Relaxed crystal structures

KBiF4 (Pmmn), relaxed in r2SCAN:
{"group": "Pmmn", "origin": 2, "cell": {"a": 4.082, "b": 6.001, "c": 8.295}, "sites": [["K", "2a", 0.25, 0.25, 0.1224], ["Bi", "2a", 0.25, 0.25, 0.6341], ["F", "4e", 0.25, 0.0274, 0.8376], ["F", "4e", 0.25, 0.5322, 0.3889]]}

K2TiF6 (P-3m1), relaxed in r2SCAN:
{"group": "P-3m1", "cell": {"a": 5.701, "c": 4.602}, "sites": [["Ti", "1a", 0, 0, 0], ["K", "2d", "1/3", "2/3", 0.7004], ["F", "6i", 0.1576, 0.8424, 0.2265]]}

KVF6 (R-3), relaxed in r2SCAN:
{"group": "R-3", "cell": {"a": 7.319, "c": 7.201}, "sites": [["V", "3a", 0, 0, 0], ["K", "3b", 0, 0, 0.5], ["F", "18f", 0.0701, 0.2228, 0.1449]]}

KTlF2 (R-3m), relaxed in r2SCAN:
{"group": "R-3m", "cell": {"a": 3.821, "c": 19.109}, "sites": [["Tl", "3a", 0, 0, 0], ["K", "3b", 0, 0, 0.5], ["F", "6c", 0, 0, 0.2446]]}

K2PoF6 (P-31m), relaxed in PBEsol:
{"group": "P-31m", "cell": {"a": 6.296, "c": 5.103}, "sites": [["K", "2c", "1/3", "2/3", 0], ["Po", "1b", 0, 0, 0.5], ["F", "6k", 0.283, 0, 0.2636]]}

KGaF3 (P-31m), relaxed in r2SCAN:
{"group": "P-31m", "cell": {"a": 6.065, "c": 6.797}, "sites": [["K", "2c", "1/3", "2/3", 0], ["Ga", "2e", 0, 0, 0.3242], ["F", "6k", 0.2686, 0, 0.2027]]}

KInF3 (P-1), relaxed in r2SCAN:
{"group": "P-1", "cell": {"a": 5.263, "b": 6.198, "c": 5.932, "alpha": 91.19, "beta": 94.18, "gamma": 97.49}, "sites": [["In", "2i", 0.2171, 0.1405, 0.4681], ["K", "2i", 0.6902, 0.3119, 0.9998], ["F", "2i", 0.3338, 0.404, 0.6741], ["F", "2i", 0.1656, 0.3061, 0.1716], ["F", "2i", 0.5092, 0.0173, 0.288]]}

KBiF4 (R-3m), relaxed in PBEsol:
{"group": "R-3m", "cell": {"a": 4.129, "c": 20.794}, "sites": [["Bi", "3a", 0, 0, 0], ["K", "3b", 0, 0, 0.5], ["F", "6c", 0, 0, 0.1073], ["F", "6c", 0, 0, 0.3568]]}

KPaF6 (R-3), relaxed in r2SCAN:
{"group": "R-3", "cell": {"a": 7.528, "c": 7.782}, "sites": [["Pa", "3a", 0, 0, 0], ["K", "3b", 0, 0, 0.5], ["F", "18f", 0.0496, 0.2393, 0.1688]]}

KPaF6 (Fm-3m), relaxed in PBEsol:
{"group": "Fm-3m", "cell": {"a": 9.478}, "sites": [["Pa", "4a", 0, 0, 0], ["K", "4b", 0.5, 0.5, 0.5], ["F", "24e", 0.221, 0, 0]]}

KSnF3 (R3c), relaxed in r2SCAN:
{"group": "R3c", "cell": {"a": 6.857, "c": 14.521}, "sites": [["Sn", "6a", 0, 0, 0], ["K", "6a", 0, 0, 0.2579], ["F", "18b", 0.0929, 0.4398, 0.0772]]}

K2PoF6 (P-31m), relaxed in r2SCAN:
{"group": "P-31m", "cell": {"a": 6.312, "c": 5.064}, "sites": [["K", "2c", "1/3", "2/3", 0], ["Po", "1b", 0, 0, 0.5], ["F", "6k", 0.2825, 0, 0.2629]]}
